Relaxed point defects in SrCaLaBiO6 (Pc)

Each is one defect in a periodic cell, named by the atoms that it adds and removes. Nearby atoms may have rearranged, and its site needn't be the most stable one. Unless it was free, the lattice is the bulk crystal's, which may come from another functional.

Sr in place of one O atom (Bi8Ca8La8O47Sr9, charge +2), loosely relaxed in r2SCAN:
80
Lattice="-11.696 0 0.0186 -5.8469 6.0679 -8.3902 -5.8469 -6.0679 -8.3902" pbc="T T T"
O -19.363 -0.457 -15.104
O -13.643 -0.23 -15.101
Ca -17.409 -1.521 -14.611
Ca -11.674 -1.516 -14.595
O -16.371 0.456 -14.086
O -10.64 0.327 -13.957
O -19.783 1.342 -12.727
Sr -20.395 -1.192 -12.588
Sr -14.822 -0.812 -12.583
O -13.881 1.399 -12.631
La -17.488 1.915 -12.472
La -11.513 1.893 -12.518
O -12.431 -2.022 -12.436
O -17.924 -1.924 -12.394
Ca -14.105 -3.399 -11.82
O -9.996 -2.751 -10.979
O -10.621 0.22 -10.918
O -16.453 0.267 -10.939
O -15.802 3.368 -10.795
O -9.909 3.39 -10.778
O -15.777 -2.822 -10.558
Bi -11.657 -1.56 -10.485
Ca -8.719 1.48 -10.473
Bi -17.458 -1.557 -10.382
Ca -14.525 1.545 -10.424
Bi -11.611 4.558 -10.38
O -7.516 -0.423 -10.116
O -13.397 -0.435 -10.044
O -18.576 2.89 -9.967
O -12.91 -3.275 -9.89
O -6.948 -3.212 -9.838
O -12.742 2.854 -9.822
Sr -15.02 -4.995 -9.518
La -8.627 -1.826 -8.476
O -10.979 -1.367 -8.499
O -16.502 5.206 -8.532
O -16.747 -1.283 -8.412
Sr -11.681 1.142 -8.381
Sr -17.513 1.193 -8.431
La -8.606 4.204 -8.44
O -10.892 4.836 -8.396
Sr -11.683 -4.807 -8.278
La -14.384 -1.732 -8.316
O -9.374 1.898 -8.284
O -9.283 -4.225 -8.242
O -15.092 1.743 -8.232
La -14.33 4.057 -8.211
Sr -6.257 -4.853 -8.12
O -7.616 -0.22 -7.11
O -13.024 -3.199 -6.862
O -7.071 2.778 -6.923
O -13.415 -0.23 -6.818
O -7.22 -3.198 -6.647
O -12.754 2.605 -6.579
Bi -8.618 1.458 -6.381
Bi -14.726 -4.566 -6.304
Ca -11.617 -1.51 -6.254
Bi -14.492 1.459 -6.252
Bi -8.817 -4.466 -6.204
Ca -5.853 -1.444 -6.221
O -10.343 0.382 -5.855
O -4.481 0.305 -5.82
O -15.647 3.188 -5.778
O -9.987 -2.874 -5.593
O -4.202 -2.86 -5.624
O -9.639 3.085 -5.36
O -7.601 0.959 -4.554
La -11.594 1.753 -4.275
Sr -2.965 -1.33 -4.178
O -13.937 1.219 -4.229
La -5.352 1.713 -4.204
Sr -8.762 -1.268 -4.125
O -12.229 -1.763 -4.024
O -6.365 -1.799 -3.964
O -10.507 0.244 -2.825
O -4.681 0.233 -2.535
Bi -11.57 -1.447 -2.043
Ca -2.826 1.474 -2.039
O -7.483 -0.406 -1.464
O -1.544 -0.324 -1.458

Sr in place of one O atom (Bi8Ca8La8O47Sr9, charge +4), loosely relaxed in r2SCAN:
80
Lattice="-11.696 0 0.0186 -5.8469 6.0679 -8.3902 -5.8469 -6.0679 -8.3902" pbc="T T T"
O -19.531 -0.078 -15.451
O -13.642 -0.23 -15.072
Ca -17.465 -1.458 -14.612
Ca -11.647 -1.502 -14.624
O -10.567 0.586 -14.425
Bi -20.402 1.535 -14.402
O -16.388 0.464 -14.065
Sr -14.791 -0.867 -12.633
O -19.578 1.129 -12.595
O -13.917 1.394 -12.622
La -11.61 1.896 -12.55
O -12.448 -2.03 -12.448
O -17.861 -1.936 -12.39
Sr -20.324 -1.393 -12.386
La -17.302 1.92 -12.311
Ca -14.144 -3.461 -11.757
O -10.565 0.14 -11.178
O -10.024 -2.803 -10.931
O -16.383 0.21 -10.879
O -9.929 3.352 -10.805
O -15.784 3.363 -10.741
Bi -11.654 -1.553 -10.509
O -15.753 -2.828 -10.423
Bi -17.451 -1.579 -10.358
Ca -14.5 1.513 -10.424
Ca -8.732 1.454 -10.44
Bi -11.618 4.533 -10.393
O -7.516 -0.451 -10.101
O -13.329 -0.369 -10.059
O -18.568 2.873 -9.976
O -12.904 -3.229 -9.899
O -6.983 -3.206 -9.87
O -12.739 2.823 -9.862
Sr -14.978 -5.018 -9.304
O -10.97 -1.317 -8.522
O -16.571 5.119 -8.51
Sr -11.645 -4.799 -8.424
La -8.619 -1.82 -8.433
La -14.462 -1.581 -8.404
O -16.796 -1.275 -8.377
Sr -17.536 1.204 -8.397
La -8.617 4.183 -8.418
O -10.95 4.828 -8.392
Sr -11.696 1.181 -8.32
O -9.374 1.883 -8.272
La -14.388 3.986 -8.333
Sr -6.302 -4.867 -8.169
O -9.265 -4.224 -8.236
O -15.09 1.69 -8.235
O -13.266 -3.302 -7.074
O -7.603 -0.22 -7.084
O -7.086 2.803 -6.902
O -13.397 -0.194 -6.781
O -7.182 -3.236 -6.602
O -12.841 2.734 -6.624
Bi -8.625 1.45 -6.361
Ca -11.637 -1.524 -6.268
Bi -8.829 -4.466 -6.206
Ca -5.841 -1.442 -6.221
Bi -14.5 1.491 -6.236
O -4.469 0.31 -5.801
O -10.363 0.361 -5.839
O -15.652 3.23 -5.778
O -10 -2.873 -5.588
O -4.027 -2.864 -5.635
O -9.667 3.053 -5.34
O -7.598 0.947 -4.555
O -13.937 1.304 -4.214
La -11.572 1.723 -4.242
La -5.386 1.733 -4.215
Sr -8.741 -1.245 -4.074
Sr -2.949 -1.224 -4.082
O -6.315 -1.867 -3.999
O -12.216 -1.773 -4.033
O -10.495 0.28 -2.707
O -4.719 0.232 -2.514
Bi -11.586 -1.442 -2.031
Ca -2.846 1.467 -2.025
O -7.552 -0.464 -1.597
O -1.609 -0.366 -1.505

Sr in place of one O atom (Bi8Ca8La8O47Sr9, charge -2), loosely relaxed in r2SCAN:
80
Lattice="-11.696 0 0.0186 -5.8469 6.0679 -8.3902 -5.8469 -6.0679 -8.3902" pbc="T T T"
O -19.211 -0.274 -15.544
O -13.359 -0.199 -15.122
Ca -17.463 -1.372 -14.672
Bi -20.329 1.391 -14.678
Ca -11.625 -1.486 -14.433
O -16.162 0.413 -14.217
La -11.473 2.127 -13.117
O -19.124 1.015 -12.769
O -13.918 1.414 -12.676
La -17.093 1.934 -12.676
O -12.598 -2.249 -12.587
O -17.884 -1.765 -12.495
Sr -20.32 -1.426 -12.462
Sr -14.753 -1.192 -12.523
O -10.616 0.073 -12.529
O -9.863 2.903 -11.413
O -15.866 -2.746 -10.918
O -16.575 0.41 -10.929
Ca -8.115 1.655 -10.837
O -15.757 3.391 -10.833
O -9.779 -2.622 -10.672
Bi -11.87 -1.697 -10.64
Bi -17.487 -1.44 -10.478
Bi -11.545 4.453 -10.508
Ca -14.52 1.408 -10.363
Bi -17.437 4.59 -10.402
Sr -10.784 0.999 -10.225
O -18.571 -3.22 -10.128
O -13.847 -0.682 -10.113
O -7.637 -0.429 -10.09
O -12.641 -3.534 -10.044
O -12.605 2.417 -9.719
O -6.813 2.948 -9.747
Sr -17.523 -4.793 -8.573
La -8.839 -1.858 -8.531
O -16.83 -1.191 -8.525
La -14.419 4.234 -8.495
Sr -11.639 -4.953 -8.391
O -15.174 -4.202 -8.382
O -10.885 -0.847 -8.393
O -9.361 1.853 -8.404
O -16.71 4.899 -8.37
O -9.237 -4.289 -8.295
La -14.559 -1.945 -8.28
Sr -5.84 1.253 -8.318
La -8.526 4.256 -8.259
O -10.685 4.832 -8.343
O -15.195 1.9 -8.182
Sr -11.776 1.448 -7.602
O -7.752 -0.225 -6.968
O -12.858 -3.37 -6.769
O -6.896 -3.414 -6.826
O -7.105 2.735 -6.779
O -13.553 -0.172 -6.71
O -13.128 2.975 -6.471
Ca -5.886 -1.38 -6.432
Bi -8.616 -4.522 -6.325
Ca -11.646 -1.486 -6.295
Bi -8.744 1.489 -6.34
Bi -14.675 1.571 -6.179
O -15.701 -2.604 -6.021
O -9.757 -2.76 -5.915
O -4.692 0.428 -5.881
O -9.932 3.161 -5.831
O -10.505 0.436 -5.701
O -4.161 3.146 -5.504
O -8.118 1.141 -4.36
O -6.425 -1.794 -4.284
Sr -14.684 -1.201 -4.283
O -13.819 1.28 -4.265
La -5.835 1.645 -4.151
Sr -8.746 -1.242 -4.14
La -11.519 1.938 -4.065
O -12.243 -1.881 -4.001
O -4.624 0.277 -2.744
O -10.661 0.323 -2.542
Ca -8.7 1.451 -2.088
Ca -2.856 1.462 -2.116
O -7.669 -0.563 -1.803
O -1.625 -0.393 -1.544

Sr in place of one O atom (Bi8Ca8La8O47Sr9, charge -4), relaxed in r2SCAN:
80
Lattice="-11.696 0 0.0186 -5.8469 6.0679 -8.3902 -5.8469 -6.0679 -8.3902" pbc="T T T"
O -13.612 -0.548 -15.217
O -19.514 -0.433 -15.207
Bi -20.383 1.408 -14.77
Ca -11.706 -1.52 -14.628
Bi -14.415 1.423 -14.489
O -10.508 0.412 -14.392
O -16.431 0.322 -14.254
Sr -14.818 -1.439 -12.911
La -11.343 2.169 -12.922
O -19.683 1.168 -12.789
La -17.376 1.706 -12.697
O -12.49 -1.987 -12.534
O -18.073 -1.851 -12.544
Sr -8.808 -1.209 -12.522
O -13.147 2.418 -11.535
O -10.505 0.459 -11.362
O -16.247 0.14 -11.287
O -9.87 3.292 -11.087
O -15.766 -2.734 -11.039
O -15.854 3.395 -10.891
O -9.675 -2.523 -10.63
Bi -17.39 -1.503 -10.553
Ca -8.611 1.48 -10.646
Ca -14.535 -4.556 -10.466
Ca -8.65 -4.534 -10.486
Bi -11.653 -1.431 -10.459
Bi -17.574 4.488 -10.478
Ca -14.739 1.436 -10.279
O -7.372 -0.357 -10.057
O -18.436 -3.255 -9.994
O -6.927 2.754 -9.924
Sr -11.566 1.982 -9.795
O -12.855 -3.237 -9.738
O -13.259 0.024 -9.354
O -16.588 -1.106 -8.648
La -14.693 4.376 -8.568
La -8.65 -1.891 -8.484
Sr -5.941 -4.928 -8.362
La -8.58 4.143 -8.438
O -17.07 4.752 -8.441
O -10.607 5.069 -8.435
Sr -11.386 -4.715 -8.344
O -15.215 -4.348 -8.323
La -14.302 -1.906 -8.287
Sr -6.008 1.213 -8.319
O -9.515 1.64 -8.323
O -15.552 2.145 -8.337
O -10.805 -1.301 -8.184
O -9.011 -4.232 -8.143
O -12.826 3.027 -7.968
Sr -11.931 0.78 -7.358
O -7.717 -0.32 -6.881
O -12.771 -3.59 -6.691
O -7.227 2.63 -6.704
O -6.812 -3.318 -6.649
Ca -5.683 -1.393 -6.515
O -13.572 -0.669 -6.522
Ca -11.724 4.504 -6.535
Bi -14.685 1.709 -6.365
Bi -8.84 1.353 -6.299
Ca -11.576 -1.754 -6.104
O -15.522 -2.795 -5.974
O -4.724 0.581 -5.985
O -10.169 2.941 -5.834
O -9.885 -2.979 -5.519
O -10.453 0.191 -5.529
O -4.152 3.28 -5.515
O -6.002 -1.354 -4.352
Sr -14.645 -1.104 -4.298
O -8.127 1.225 -4.324
La -5.835 1.856 -4.304
O -13.708 1.275 -4.169
Sr -8.528 -1.445 -4.123
O -12.37 -1.972 -4.019
La -11.54 1.786 -3.926
O -4.844 0.663 -2.523
O -10.722 0.277 -2.363
Bi -5.735 -1.22 -2.182
O -7.813 -0.49 -1.838
O -1.782 -0.47 -1.691

Sr in place of one O atom (Bi8Ca8La8O47Sr9, charge +3, atomic moments summing to 0.8 μB), loosely relaxed in r2SCAN:
80
Lattice="-11.696 0 0.0186 -5.8469 6.0679 -8.3902 -5.8469 -6.0679 -8.3902" pbc="T T T"
O -19.394 -0.309 -15.265
O -13.636 -0.228 -15.077
Ca -17.446 -1.483 -14.613
Ca -11.653 -1.517 -14.618
Bi -20.474 1.504 -14.547
O -10.577 0.384 -14.063
O -16.374 0.462 -14.073
O -19.665 1.284 -12.65
Sr -14.792 -0.825 -12.615
O -13.907 1.417 -12.625
Sr -20.397 -1.248 -12.506
La -11.561 1.893 -12.509
O -12.425 -2.012 -12.447
O -17.93 -1.925 -12.397
La -17.379 1.921 -12.374
Ca -14.125 -3.399 -11.805
O -10.004 -2.768 -10.967
O -10.603 0.198 -10.992
O -16.418 0.234 -10.915
O -15.798 3.366 -10.768
O -9.924 3.362 -10.81
O -15.78 -2.834 -10.504
Bi -11.657 -1.562 -10.492
Ca -8.711 1.479 -10.453
Bi -17.466 -1.566 -10.38
Ca -14.519 1.523 -10.418
Bi -11.607 4.546 -10.392
O -13.385 -0.421 -10.074
O -7.519 -0.431 -10.099
O -12.907 -3.267 -9.912
O -6.967 -3.21 -9.85
O -12.736 2.831 -9.86
O -18.568 2.899 -9.936
Sr -14.991 -5.001 -9.429
La -8.631 -1.821 -8.459
O -10.987 -1.355 -8.504
O -16.521 5.188 -8.513
Sr -11.657 -4.813 -8.367
La -14.437 -1.662 -8.368
O -16.778 -1.281 -8.405
Sr -17.53 1.193 -8.401
Sr -11.677 1.155 -8.359
La -8.607 4.197 -8.41
O -10.909 4.822 -8.402
O -9.367 1.894 -8.276
La -14.352 4.022 -8.282
O -9.268 -4.231 -8.246
O -15.097 1.721 -8.234
Sr -6.279 -4.852 -8.143
O -7.622 -0.227 -7.081
O -13.111 -3.243 -6.991
O -7.073 2.775 -6.884
O -13.415 -0.22 -6.818
O -7.204 -3.216 -6.631
O -12.796 2.663 -6.61
Bi -8.632 1.452 -6.366
Ca -11.64 -1.52 -6.257
Bi -8.824 -4.46 -6.21
Ca -5.847 -1.451 -6.231
Bi -14.493 1.469 -6.246
O -10.368 0.375 -5.853
O -4.483 0.31 -5.819
O -15.645 3.199 -5.774
O -4.134 -2.865 -5.668
O -9.995 -2.866 -5.598
O -9.662 3.082 -5.359
O -7.624 0.957 -4.538
La -11.584 1.747 -4.262
O -13.928 1.234 -4.229
La -5.38 1.72 -4.216
Sr -8.747 -1.263 -4.101
Sr -2.967 -1.285 -4.144
O -12.23 -1.768 -4.019
O -6.329 -1.827 -3.991
O -10.502 0.264 -2.767
O -4.695 0.233 -2.533
Bi -11.577 -1.436 -2.03
Ca -2.834 1.475 -2.044
O -7.509 -0.44 -1.533
O -1.573 -0.337 -1.464

Sr in place of one O atom (Bi8Ca8La8O47Sr9, charge -1, atomic moments summing to 0.9 μB), loosely relaxed in r2SCAN:
80
Lattice="-11.696 0 0.0186 -5.8469 6.0679 -8.3902 -5.8469 -6.0679 -8.3902" pbc="T T T"
O -19.203 -0.256 -15.621
O -13.412 -0.253 -15.276
Ca -17.495 -1.342 -14.651
Bi -20.315 1.37 -14.737
O -16.136 0.389 -14.229
La -11.426 2.107 -13.051
O -19.031 0.991 -12.911
O -13.821 1.285 -12.688
La -17.046 1.924 -12.656
O -12.495 -2.089 -12.636
Sr -14.741 -1.231 -12.552
O -17.901 -1.801 -12.483
Sr -20.323 -1.499 -12.482
O -10.165 0.408 -12.143
Ca -8.263 1.524 -11.057
O -9.902 3.136 -11.124
O -15.865 -2.761 -10.932
O -16.528 0.364 -10.933
O -15.724 3.376 -10.85
O -9.841 -2.694 -10.741
Bi -11.836 -1.628 -10.625
Bi -17.474 -1.466 -10.472
Bi -17.439 4.544 -10.46
Bi -11.607 4.488 -10.495
Ca -14.519 1.397 -10.367
O -12.604 -3.497 -10.122
O -18.582 -3.239 -10.119
O -13.818 -0.672 -10.05
O -7.595 -0.425 -10.084
Sr -10.866 1.095 -10.032
O -18.565 2.862 -9.931
O -12.684 2.596 -9.647
Sr -17.535 -4.826 -8.585
La -8.815 -1.841 -8.531
O -16.865 -1.228 -8.49
La -14.43 4.205 -8.503
Sr -11.636 -4.91 -8.417
O -15.208 -4.161 -8.386
O -10.858 -0.848 -8.38
Sr -5.927 1.206 -8.429
La -8.577 4.17 -8.446
O -16.756 4.842 -8.433
O -10.787 4.776 -8.425
O -9.228 -4.247 -8.288
O -9.386 1.826 -8.34
La -14.572 -1.907 -8.236
O -15.259 1.862 -8.198
Sr -11.764 1.497 -7.452
O -12.903 -3.338 -6.852
O -7.76 -0.253 -6.931
O -7.16 2.734 -6.889
O -6.828 -3.478 -6.768
O -13.539 -0.145 -6.676
O -13.21 3.03 -6.481
Ca -5.88 -1.389 -6.366
Bi -8.579 -4.566 -6.331
Ca -11.624 -1.515 -6.313
Bi -8.741 1.481 -6.308
Ca -5.871 4.457 -6.276
Bi -14.723 1.576 -6.198
O -9.711 -2.801 -5.885
O -15.699 -2.64 -5.872
O -4.699 0.414 -5.793
O -10.019 3.102 -5.816
O -10.466 0.389 -5.642
O -4.205 3.175 -5.559
O -8.033 1.212 -4.351
O -13.887 1.338 -4.26
O -6.446 -1.856 -4.189
Sr -14.626 -1.159 -4.221
Sr -8.79 -1.185 -4.156
O -12.173 -1.854 -4.077
La -5.757 1.77 -4.075
La -11.548 1.901 -4.019
O -4.655 0.219 -2.651
O -10.622 0.288 -2.536
Ca -8.693 1.49 -2.082
Ca -2.858 1.458 -2.086
O -7.646 -0.516 -1.802
O -1.642 -0.434 -1.665

Sr in place of one O atom (Bi8Ca8La8O47Sr9, charge -3, atomic moments summing to 0.9 μB), relaxed in r2SCAN:
80
Lattice="-11.696 0 0.0186 -5.8469 6.0679 -8.3902 -5.8469 -6.0679 -8.3902" pbc="T T T"
O -19.534 -0.451 -15.194
O -13.616 -0.549 -15.182
Bi -20.388 1.399 -14.762
Ca -11.7 -1.499 -14.606
Bi -14.426 1.43 -14.48
O -10.524 0.433 -14.377
O -16.437 0.332 -14.262
Sr -14.826 -1.435 -12.896
La -11.372 2.193 -12.94
O -19.711 1.155 -12.775
La -17.389 1.715 -12.704
O -18.067 -1.867 -12.544
Sr -8.788 -1.233 -12.524
O -12.459 -1.907 -12.447
O -13.144 2.441 -11.534
O -16.256 0.14 -11.299
O -10.541 0.348 -11.269
O -9.903 3.228 -11.16
O -15.774 -2.742 -11.019
O -15.861 3.381 -10.89
O -9.734 -2.535 -10.637
Bi -17.395 -1.501 -10.553
Ca -8.613 1.463 -10.624
Ca -8.658 -4.548 -10.477
Bi -17.577 4.486 -10.478
Bi -11.633 -1.434 -10.432
Ca -14.725 1.421 -10.307
O -18.471 -3.234 -9.974
O -7.383 -0.372 -10.048
O -6.942 2.756 -9.926
O -12.822 -3.189 -9.767
Sr -11.554 2.021 -9.797
O -13.175 -0.038 -9.476
O -16.586 -1.092 -8.651
La -14.693 4.355 -8.575
La -8.611 -1.906 -8.459
Sr -5.93 -4.923 -8.361
La -8.567 4.153 -8.413
O -17.072 4.736 -8.431
O -10.602 5.059 -8.445
Sr -11.38 -4.727 -8.331
O -15.188 -4.343 -8.327
La -14.338 -1.922 -8.282
O -10.834 -1.312 -8.258
Sr -5.99 1.24 -8.312
O -9.505 1.655 -8.319
O -15.501 2.099 -8.344
O -9.009 -4.236 -8.141
O -12.815 3.016 -7.98
Sr -11.909 0.79 -7.379
O -7.716 -0.307 -6.887
O -12.783 -3.59 -6.692
O -6.822 -3.293 -6.656
O -7.207 2.644 -6.656
O -13.583 -0.643 -6.571
Ca -5.683 -1.369 -6.517
Ca -11.723 4.5 -6.539
Bi -8.833 1.365 -6.293
Bi -14.664 1.716 -6.342
Ca -11.591 -1.747 -6.124
O -15.529 -2.791 -5.996
O -4.7 0.584 -5.97
O -10.168 2.942 -5.826
O -9.895 -2.962 -5.552
O -10.45 0.187 -5.554
O -4.167 3.279 -5.507
O -6.02 -1.332 -4.359
Sr -14.645 -1.119 -4.309
O -8.123 1.241 -4.317
La -5.821 1.85 -4.305
O -13.712 1.262 -4.152
Sr -8.547 -1.435 -4.124
O -12.363 -1.962 -4.03
La -11.541 1.776 -3.926
O -4.859 0.676 -2.517
O -10.71 0.27 -2.36
Bi -5.743 -1.208 -2.196
Ca -8.681 1.511 -2.083
O -7.796 -0.482 -1.826
O -1.783 -0.473 -1.684

Sr in place of one Bi atom (Bi7Ca8La8O48Sr9, charge -3), loosely relaxed in r2SCAN:
80
Lattice="-11.696 0 0.0186 -5.8469 6.0679 -8.3902 -5.8469 -6.0679 -8.3902" pbc="T T T"
O -19.339 -0.577 -15.274
O -13.662 -0.346 -15.162
Ca -17.459 -1.502 -14.669
Ca -11.665 -1.485 -14.68
Bi -14.585 1.504 -14.669
Sr -20.364 1.48 -14.644
O -16.345 0.442 -14.185
O -10.722 0.388 -14.137
O -13.886 1.264 -12.683
La -11.475 1.89 -12.687
Sr -14.612 -1.201 -12.596
Sr -20.482 -1.14 -12.646
O -12.23 -1.851 -12.479
La -17.377 1.838 -12.503
O -18.113 -1.825 -12.437
O -19.44 1.152 -12.439
O -15.85 -2.727 -11.08
O -16.394 0.245 -10.962
O -10.558 0.277 -11.032
O -9.899 -2.679 -10.948
O -15.79 3.368 -10.875
O -9.905 3.406 -10.814
Bi -11.576 -1.492 -10.491
Ca -14.5 1.491 -10.462
Ca -8.659 1.462 -10.462
Bi -17.458 -1.525 -10.443
O -12.682 -3.25 -10.065
O -13.3 -0.398 -9.972
O -6.905 -3.227 -9.907
O -7.456 -0.405 -9.868
O -18.574 2.854 -9.878
O -12.75 2.875 -9.867
O -15.23 -4.09 -8.495
O -16.753 -1.276 -8.46
O -10.833 -1.191 -8.511
O -10.877 4.831 -8.485
O -16.776 4.858 -8.478
Sr -11.773 -4.853 -8.353
La -8.578 -1.889 -8.371
Sr -11.694 1.205 -8.368
La -14.448 4.22 -8.377
La -8.618 4.181 -8.426
Sr -17.47 -4.81 -8.281
O -9.338 -4.247 -8.281
La -14.372 -1.987 -8.338
Sr -17.508 1.181 -8.331
O -15.095 1.814 -8.256
O -9.304 1.821 -8.272
O -12.804 -3.137 -7.003
O -7.702 -0.286 -6.8
O -7.069 -3.357 -6.725
O -13.552 -0.288 -6.721
O -7.022 2.679 -6.735
O -12.757 2.565 -6.573
Ca -11.599 -1.489 -6.284
Bi -8.694 1.504 -6.283
Ca -5.782 -1.472 -6.249
Bi -14.541 1.498 -6.244
O -9.787 -2.801 -5.784
O -10.422 0.423 -5.776
O -4.638 0.465 -5.82
O -15.68 3.218 -5.757
O -9.809 3.223 -5.767
O -4.178 -2.759 -5.531
O -7.959 1.255 -4.314
Sr -8.821 -1.196 -4.174
Sr -2.937 -1.236 -4.189
O -13.872 1.255 -4.237
La -11.558 1.895 -4.23
La -5.67 1.886 -4.172
O -12.22 -1.839 -4.061
O -6.469 -1.777 -4.033
O -10.607 0.259 -2.678
O -4.744 0.28 -2.637
Bi -11.626 -1.494 -2.067
Bi -5.778 -1.496 -2.076
Ca -8.718 1.509 -2.127
Ca -2.843 1.487 -2.067
O -7.497 -0.371 -1.593
O -1.667 -0.407 -1.589

Sr in place of one Bi atom (Bi7Ca8La8O48Sr9, charge -2, atomic moments summing to 0.9 μB), loosely relaxed in r2SCAN:
80
Lattice="-11.696 0 0.0186 -5.8469 6.0679 -8.3902 -5.8469 -6.0679 -8.3902" pbc="T T T"
O -19.372 -0.58 -15.238
O -13.638 -0.326 -15.187
Ca -17.458 -1.508 -14.67
Ca -11.655 -1.487 -14.693
Bi -14.597 1.499 -14.675
Sr -20.362 1.467 -14.631
O -16.337 0.42 -14.176
O -10.752 0.444 -14.181
O -13.911 1.27 -12.682
Sr -20.437 -1.17 -12.638
Sr -14.613 -1.204 -12.586
La -11.54 1.87 -12.62
O -12.211 -1.826 -12.497
O -19.426 1.15 -12.459
La -17.343 1.834 -12.488
O -18.072 -1.84 -12.429
O -15.807 -2.705 -10.994
O -9.89 -2.679 -10.952
O -10.534 0.275 -11.043
O -16.396 0.248 -10.932
O -15.783 3.374 -10.876
O -9.897 3.415 -10.801
Bi -11.563 -1.488 -10.511
Ca -14.508 1.499 -10.457
Ca -8.649 1.47 -10.473
Bi -17.454 -1.526 -10.428
O -12.683 -3.241 -10.088
O -13.285 -0.378 -10.016
O -6.905 -3.223 -9.904
O -7.454 -0.403 -9.873
O -18.57 2.865 -9.879
O -12.741 2.866 -9.886
O -15.219 -4.069 -8.47
O -10.861 -1.21 -8.515
O -10.883 4.832 -8.476
O -16.761 4.868 -8.483
Sr -11.75 -4.851 -8.393
La -14.387 -1.908 -8.427
La -8.587 -1.882 -8.379
O -16.754 -1.278 -8.439
Sr -11.687 1.208 -8.364
Sr -5.821 1.188 -8.354
La -14.446 4.201 -8.377
La -8.611 4.183 -8.437
Sr -5.807 -4.812 -8.294
O -9.338 -4.242 -8.287
O -15.104 1.806 -8.256
O -9.297 1.825 -8.271
O -12.855 -3.139 -7.043
O -13.558 -0.295 -6.756
O -7.708 -0.291 -6.796
O -7.094 -3.339 -6.718
O -7.023 2.685 -6.725
O -12.776 2.574 -6.59
Ca -11.621 -1.488 -6.286
Bi -8.695 1.503 -6.281
Ca -5.797 -1.471 -6.248
Bi -14.544 1.489 -6.247
O -9.838 -2.83 -5.773
O -10.428 0.407 -5.793
O -4.621 0.437 -5.795
O -15.684 3.211 -5.755
O -9.825 3.2 -5.729
O -4.205 -2.808 -5.477
O -7.961 1.243 -4.311
Sr -8.815 -1.212 -4.191
Sr -2.934 -1.22 -4.162
O -13.855 1.246 -4.246
La -11.545 1.884 -4.225
La -5.671 1.89 -4.179
O -12.223 -1.842 -4.066
O -6.444 -1.784 -4.032
O -10.594 0.262 -2.681
O -4.751 0.291 -2.619
Bi -11.617 -1.489 -2.071
Bi -5.775 -1.493 -2.066
Ca -8.7 1.495 -2.132
Ca -2.838 1.493 -2.074
O -7.496 -0.374 -1.575
O -1.664 -0.405 -1.606

Ca in place of one O atom (Bi8Ca9La8O47Sr8, charge +2), loosely relaxed in r2SCAN:
80
Lattice="-11.696 0 0.0186 -5.8469 6.0679 -8.3902 -5.8469 -6.0679 -8.3902" pbc="T T T"
O -13.473 -0.263 -15.266
O -19.326 -0.308 -15.173
Bi -14.539 1.427 -14.683
Ca -11.671 -1.516 -14.642
Bi -20.345 1.447 -14.608
O -16.267 0.332 -14.255
O -10.42 0.386 -14.149
O -13.992 1.194 -12.653
La -11.702 1.809 -12.733
Sr -20.258 -1.509 -12.611
O -19.628 1.024 -12.606
La -17.242 1.712 -12.634
O -12.37 -1.92 -12.538
Sr -14.686 -1.28 -12.45
O -17.875 -1.834 -12.425
Ca -8.421 2.942 -11.714
O -10.016 -2.919 -11.049
O -15.946 3.27 -11.019
O -16.511 0.248 -10.902
O -10.388 2.609 -10.767
O -15.724 -2.717 -10.707
Bi -11.565 -1.423 -10.564
Bi -11.651 4.447 -10.452
Bi -17.556 4.475 -10.504
Ca -14.465 -4.576 -10.416
Bi -17.45 -1.568 -10.377
Ca -14.622 1.476 -10.424
O -18.545 -3.345 -9.965
O -7.554 -0.59 -9.94
O -7.1 2.715 -9.932
O -12.682 -3.078 -9.821
O -13.416 -0.324 -9.841
Ca -9.176 0.815 -9.847
O -13.013 2.978 -9.83
O -10.477 -0.869 -8.496
O -16.976 4.717 -8.5
O -10.813 4.741 -8.537
La -14.408 -1.844 -8.434
O -16.793 -1.315 -8.383
Sr -5.897 1.191 -8.363
La -14.533 4.311 -8.39
Sr -17.466 -4.885 -8.35
Sr -11.703 -4.902 -8.348
O -9.268 -4.316 -8.283
Sr -11.92 1.32 -8.309
O -15.242 1.926 -8.301
La -8.526 4.119 -8.314
O -15.111 -4.274 -8.19
La -8.504 -2.018 -8.228
O -9.495 1.932 -8.04
O -7.673 -0.295 -6.766
O -13.519 -0.176 -6.751
O -12.997 2.878 -6.792
O -7.107 2.674 -6.729
O -6.922 -3.467 -6.578
O -12.832 -3.407 -6.646
Bi -14.605 1.65 -6.353
Ca -11.55 -1.486 -6.343
Ca -11.552 4.504 -6.304
Ca -5.73 -1.476 -6.202
Bi -8.725 1.454 -6.145
O -9.78 -2.883 -5.828
O -4.588 0.472 -5.844
O -4.053 3.282 -5.808
O -10.41 0.312 -5.548
O -9.877 3.114 -5.526
O -3.856 -2.899 -5.41
Sr -14.583 -0.715 -4.459
O -13.838 1.546 -4.334
O -7.952 1.18 -4.194
La -5.671 1.923 -4.157
O -12.377 -1.999 -4.121
O -6.407 -1.966 -4.053
Sr -8.788 -1.261 -4.137
La -11.47 1.855 -4.049
O -4.671 0.024 -2.766
O -10.632 0.206 -2.466
Ca -2.866 1.429 -2.069
O -1.917 -0.693 -1.933
O -7.414 -0.351 -1.531
